Relaxed structures: Cmcm Hf3AlN(021) on I-42d AgAlS2(101)

2 cells of Hf3AlN(021) on 2 of AgAlS2(101), with [100] along [11-1]; the film is strained by −0.7% and −2.2% in the plane and +1.0% along its normal. The learned potential PET-MAD placed the film on the substrate, for up to three pairs of terminations. DFT then relaxed up to 6 Å on each side of the interface, with the rest of the substrate held and the rest of the film rigid, and the same atoms of each slab alone.

The strained slab of Cmcm Hf3AlN(021) alone (12 Al, 36 Hf and 12 N atoms), relaxed in r2SCAN+rVV10:
60
Lattice="-2.8537 5.8781 0 -8.5612 -5.8781 0 0 0 26.88" pbc="T T F"
Hf -4.722 -0.029 6.767
Hf -6.149 2.91 6.766
Al -8.91 -3.797 7.001
Al -10.337 -0.858 7
Hf -1.686 -0.375 7.328
Hf -3.113 2.564 7.328
Hf -6.238 -2.579 7.373
Hf -7.666 0.361 7.373
N -3.357 0.629 8.349
N -4.784 3.568 8.349
Hf -7.435 -4.923 9.213
Hf -8.862 -1.984 9.214
Hf -3.573 -1.287 9.434
Hf -5 1.652 9.434
Al -6.31 -0.79 9.51
Al -7.737 2.149 9.511
Hf -1.908 1.321 9.933
Hf -3.335 4.26 9.933
N -8.567 -3.659 10.684
N -9.994 -0.72 10.684
Hf -6.657 -2.759 11.477
Hf -8.084 0.18 11.476
Al -2.24 -0.65 11.911
Al -3.667 2.289 11.911
Hf -5.002 -0.155 12.081
Hf -6.429 2.784 12.081
Hf -8.247 -5.321 12.156
Hf -9.674 -2.382 12.156
N -5.268 -2.095 13.122
N -6.695 0.844 13.122
Hf -2.285 1.129 14.084
Hf -3.712 4.068 14.084
Hf -6.958 -1.091 14.16
Hf -8.385 1.848 14.16
Al -8.293 -3.533 14.353
Al -9.72 -0.594 14.353
Hf -3.874 -1.433 14.746
Hf -5.301 1.506 14.746
N -1.995 -0.548 15.545
N -3.422 2.391 15.545
Hf -8.656 -5.522 16.262
Hf -10.083 -2.583 16.262
Al -5.649 -0.462 16.726
Al -7.076 2.477 16.726
Hf -6.99 -2.916 16.907
Hf -8.417 0.023 16.907
Hf -3.08 0.739 16.994
Hf -4.507 3.678 16.994
N -7.308 -4.88 17.871
N -8.735 -1.941 17.871
Hf -9.017 -3.889 18.881
Hf -10.444 -0.949 18.881
Hf -4.39 -1.656 19.095
Hf -5.817 1.283 19.095
Al -1.773 -0.464 19.295
Al -3.199 2.475 19.295
Hf -7.446 -1.318 19.601
Hf -8.873 1.621 19.601
N -5.695 -0.473 20.096
N -7.122 2.466 20.096

The interface (16 Ag, 28 Al, 36 Hf, 12 N and 32 S atoms), relaxed in r2SCAN+rVV10:
124
Lattice="-2.8537 5.8781 0 -8.5612 -5.8781 0 0 0 48" pbc="T T F"
S -7.201 0.353 7.403
S -1.493 0.353 7.403
S -10.184 -1.905 8.204
S -4.476 -1.905 8.204
Al -8.199 1.971 8.418
Al -2.491 1.971 8.418
Al -5.731 -0.205 8.953
Al -2.877 5.673 8.953
S -7.246 -4.277 9.474
S -4.392 1.601 9.474
Ag -8.697 -2.293 10.214
Ag -5.843 3.585 10.214
S -6.87 -0.624 10.882
S -1.163 -0.624 10.882
Ag -8.556 1.194 11.462
Ag -2.849 1.194 11.462
S -9.988 -2.743 12.351
S -4.281 -2.743 12.351
Al -5.707 -1.049 12.755
Al -2.854 4.829 12.755
S -10.24 0.767 13.379
S -4.532 0.767 13.379
Al -8.561 -3.296 14.003
Al -5.708 2.583 14.003
S -7.134 -1.602 14.406
S -4.281 4.276 14.406
Ag -8.561 0.336 15.25
Ag -2.854 0.336 15.25
S -6.883 2.152 15.874
S -1.175 2.152 15.874
Ag -5.707 -1.91 16.497
Ag -2.854 3.968 16.497
S -9.988 0.028 17.341
S -4.281 0.028 17.341
Al -8.561 -4.156 17.745
Al -5.707 1.722 17.745
S -7.386 -2.34 18.369
S -4.532 3.538 18.369
Al -8.561 -0.525 18.992
Al -2.854 -0.525 18.992
S -7.134 1.169 19.396
S -1.427 1.169 19.396
Ag -5.707 -2.771 20.24
Ag -2.854 3.107 20.24
S -9.736 -0.955 20.864
S -4.029 -0.955 20.864
Ag -8.534 -5.002 21.443
Ag -5.83 0.755 21.559
S -4.343 2.753 22.202
S -7.133 -3.13 22.425
Al -8.548 -1.38 22.728
Al -2.859 -1.422 22.732
S -1.629 0.385 23.314
S -7.354 0.346 23.526
Al -2.882 2.198 23.807
Al -5.671 -3.688 24.062
S -10.061 -1.938 24.307
S -4.34 -1.913 24.377
Ag -3.031 5.717 25.339
S -4.156 1.731 25.555
Ag -8.35 -1.467 26.141
Ag -5.716 -0.254 26.2
S -6.445 -4.133 26.263
Ag -6.446 3.089 26.705
N -0.883 0.295 27.373
Hf -2.616 1.374 27.537
N -2.324 3.353 27.561
Hf -6.496 -2.323 28.149
Hf -7.891 0.552 28.141
Hf -4.05 4.277 28.132
Al -4.046 -0.929 28.448
Al -5.302 1.602 28.503
Hf -8.072 -4.896 28.747
Hf -9.483 -1.983 28.859
N -6.122 -3.997 29.514
N -7.561 -1.062 29.59
Hf -7.094 2.784 30.332
Hf -5.755 -0.207 30.514
Al -2.727 4.906 30.75
Al -1.266 1.892 30.764
Hf -7.269 -2.763 31.027
Hf -2.615 -0.523 30.954
Hf -8.704 0.227 31.022
Hf -4.043 2.428 30.95
N -4.285 0.502 31.997
N -5.715 3.432 31.982
Hf -8.437 -5.096 32.953
Hf -9.864 -2.156 32.953
Hf -4.548 -1.437 33.029
Hf -5.975 1.502 33.029
Al -5.884 -3.88 33.221
Al -7.311 -0.941 33.221
Hf -2.891 1.159 33.614
Hf -4.318 4.098 33.614
N -9.559 -3.82 34.399
N -10.986 -0.881 34.399
Hf -7.667 -2.916 35.182
Hf -9.094 0.023 35.182
Al -3.245 -0.814 35.574
Al -4.672 2.125 35.574
Hf -6.007 -0.316 35.766
Hf -0.7 0.389 35.829
Hf -7.434 2.623 35.766
Hf -2.127 3.328 35.829
N -6.274 -2.255 36.799
N -7.701 0.684 36.799
Hf -3.283 0.976 37.754
Hf -4.71 3.915 37.754
Hf -6.523 -4.181 37.898
Hf -7.95 -1.242 37.898
Al -9.268 -3.684 37.969
Al -10.695 -0.745 37.969
Hf -4.864 -1.585 38.395
Hf -6.291 1.354 38.395
N -2.991 -0.7 39.176
N -4.418 2.239 39.176
Hf -1.082 0.207 39.944
Hf -2.509 3.146 39.944
Al -5.184 -3.541 40.505
Hf -8.013 -3.09 40.512
Al -6.611 -0.602 40.505
Hf -9.44 -0.151 40.512
Hf -4.035 0.608 40.625
Hf -5.462 3.547 40.625

The strained slab of Cmcm Hf3AlN(021) alone (12 Al, 36 Hf and 12 N atoms), relaxed in r2SCAN+rVV10:
60
Lattice="-2.8537 5.8781 0 -8.5612 -5.8781 0 0 0 26.88" pbc="T T F"
N -0.941 0.278 6.894
N -2.368 3.218 6.894
Hf -2.582 1.296 7.468
Hf -4.01 4.235 7.468
Hf -6.526 -2.375 7.607
Hf -7.953 0.564 7.607
Al -4.002 -1.193 7.73
Al -5.428 1.744 7.73
Hf -8.06 -4.918 8.128
Hf -9.488 -1.979 8.128
N -6.141 -4.005 9.001
N -7.569 -1.066 9.001
Hf -5.702 -0.183 9.816
Hf -7.128 2.757 9.815
Al -1.285 1.921 10.138
Al -2.712 4.86 10.138
Hf -2.637 -0.529 10.344
Hf -4.064 2.41 10.344
Hf -7.282 -2.745 10.439
Hf -8.709 0.194 10.439
N -4.303 0.484 11.397
N -5.73 3.423 11.396
Hf -8.463 -5.114 12.357
Hf -9.89 -2.174 12.357
Hf -4.575 -1.455 12.433
Hf -6.002 1.484 12.433
Al -5.91 -3.898 12.626
Al -7.337 -0.959 12.626
Hf -2.918 1.141 13.019
Hf -4.345 4.08 13.019
N -1.024 2.04 13.803
N -2.451 4.979 13.803
Hf -7.694 -2.934 14.587
Hf -9.121 0.005 14.587
Al -3.272 -0.832 14.979
Al -4.699 2.107 14.979
Hf -6.034 -0.334 15.171
Hf -0.727 0.371 15.234
Hf -7.461 2.605 15.171
Hf -2.154 3.31 15.234
N -6.301 -2.273 16.203
N -7.728 0.666 16.203
Hf -3.31 0.958 17.158
Hf -4.737 3.897 17.158
Hf -6.55 -4.199 17.303
Hf -7.976 -1.26 17.303
Al -9.295 -3.702 17.373
Al -10.722 -0.763 17.373
Hf -4.891 -1.603 17.8
Hf -6.318 1.336 17.8
N -3.018 -0.718 18.581
N -4.445 2.221 18.581
Hf -1.109 0.189 19.348
Hf -2.536 3.128 19.348
Al -5.211 -3.559 19.91
Hf -8.039 -3.108 19.916
Al -6.637 -0.62 19.91
Hf -9.466 -0.169 19.916
Hf -4.061 0.59 20.03
Hf -5.488 3.529 20.03

The interface (16 Ag, 28 Al, 36 Hf, 12 N and 32 S atoms), relaxed in r2SCAN+rVV10:
124
Lattice="-2.8537 5.8781 0 -8.5612 -5.8781 0 0 0 48" pbc="T T F"
S -6.558 -3.302 7.237
S -3.704 2.576 7.237
Ag -8.363 -4.724 7.714
Ag -5.509 1.154 7.714
Ag -8.263 -1.991 8.495
Ag -5.409 3.887 8.495
S -7.259 0.287 9.043
S -1.552 0.287 9.043
Al -5.784 -3.77 9.255
Al -2.93 2.108 9.255
S -10.261 -1.993 9.982
S -4.554 -1.993 9.982
Al -5.703 -0.16 10.633
Al -2.849 5.718 10.633
S -7.127 -4.343 11.019
S -4.273 1.535 11.019
Ag -8.582 -2.425 11.856
Ag -5.729 3.453 11.856
S -6.883 -0.619 12.491
S -1.175 -0.619 12.491
Ag -8.561 1.197 13.115
Ag -2.854 1.197 13.115
S -9.988 -2.743 13.959
S -4.281 -2.743 13.959
Al -5.707 -1.049 14.362
Al -2.854 4.829 14.362
S -10.24 0.767 14.986
S -4.532 0.767 14.986
Al -8.561 -3.296 15.61
Al -5.708 2.583 15.61
S -7.134 -1.602 16.014
S -4.281 4.276 16.014
Ag -8.561 0.336 16.857
Ag -2.854 0.336 16.857
S -6.883 2.152 17.481
S -1.175 2.152 17.481
Ag -5.707 -1.91 18.105
Ag -2.854 3.968 18.105
S -9.988 0.028 18.948
S -4.281 0.028 18.948
Al -8.561 -4.156 19.352
Al -5.707 1.722 19.352
S -7.386 -2.34 19.976
S -4.532 3.538 19.976
Al -8.561 -0.525 20.6
Al -2.854 -0.525 20.6
S -7.077 1.111 21.043
S -1.42 1.163 21.001
Ag -5.486 -2.676 21.628
Ag -2.796 3.134 21.824
S -9.751 -0.886 22.475
S -3.978 -0.887 22.523
Ag -8.693 -5.038 23.177
Ag -5.872 0.745 23.284
S -7.107 -3.088 23.588
S -4.311 2.692 23.826
Al -8.473 -1.447 24.234
Al -2.773 -1.447 24.369
S -1.64 0.361 25.101
S -7.458 0.287 25.259
Al -6.052 -3.698 25.471
Al -3.088 2.068 25.619
S -4.399 -2.07 25.859
S -9.991 -2.006 25.861
Hf -9.579 0.141 27.45
Hf -8.15 -2.962 27.503
Al -5.444 3.743 27.673
Hf -6.668 -0.347 27.837
Al -4.129 0.987 27.79
Hf -1.285 0.383 27.944
Hf -5.217 -3.145 28.108
Hf -2.735 3.35 28.111
N -9.586 -3.554 29.029
N -11.014 -0.553 29.009
Hf -3.997 -0.864 29.907
Hf -5.46 2.1 29.949
Hf -7.897 -4.525 30.098
Hf -9.352 -1.591 30.106
Al -7.969 0.789 30.146
Al -6.618 -1.987 30.174
Hf -2.44 1.693 30.638
Hf -3.84 4.636 30.664
N -4.342 0.793 31.395
N -5.763 3.746 31.394
Hf -4.843 -3.051 32.133
Hf -6.23 -0.098 32.197
Al -0.669 0.736 32.605
Al -2.089 3.661 32.614
Hf -7.896 -2.706 32.771
Hf -3.225 -0.48 32.846
Hf -9.323 0.233 32.771
Hf -4.652 2.459 32.846
N -6.203 -3.706 33.812
N -7.63 -0.767 33.812
Hf -2.053 1.887 34.774
Hf -3.479 4.826 34.774
Hf -5.941 -1.771 34.85
Hf -7.368 1.168 34.85
Al -4.605 0.672 35.042
Al -6.032 3.611 35.042
Hf -7.598 -4.368 35.435
Hf -9.025 -1.429 35.435
N -0.915 0.625 36.234
N -2.342 3.564 36.234
Hf -2.815 -0.279 36.952
Hf -4.242 2.66 36.952
Al -7.25 -2.4 37.415
Al -8.677 0.54 37.415
Hf -4.481 -2.884 37.597
Hf -5.908 0.055 37.597
Hf -1.257 2.277 37.684
Hf -2.684 5.216 37.684
N -4.163 -0.921 38.561
N -5.59 2.019 38.561
Hf -3.882 1.027 39.571
Hf -5.309 3.966 39.571
Hf -7.082 -4.145 39.785
Hf -8.509 -1.205 39.785
Al -1.138 0.541 39.985
Al -2.565 3.48 39.985
Hf -5.452 -1.544 40.291
Hf -6.879 1.395 40.291
N -7.203 -2.388 40.786
N -8.63 0.551 40.786
